Relaxed structures: CuSn with Ga on 2 of 10 Sn sites

The cell and atoms relaxed within their starting symmetry. The learned potential PET-MAD chose the sites of any additives.

The crystal (Cu10Ga2Sn8), relaxed in r2SCAN:
{"group": "C2/c", "cell": {"a": 15.822, "b": 7.004, "c": 6.446, "beta": 90.09}, "sites": [["Cu", "4c", 0.25, 0.25, 0], ["Cu", "8f", 0.0461, 0.2682, 0.4075], ["Cu", "8f", 0.1464, 0.25, 0.7031], ["Ga", "4e", 0, 0.415, 0.75], ["Sn", "8f", 0.0975, 0.085, 0.0533], ["Sn", "8f", 0.1988, 0.4146, 0.3514]]}
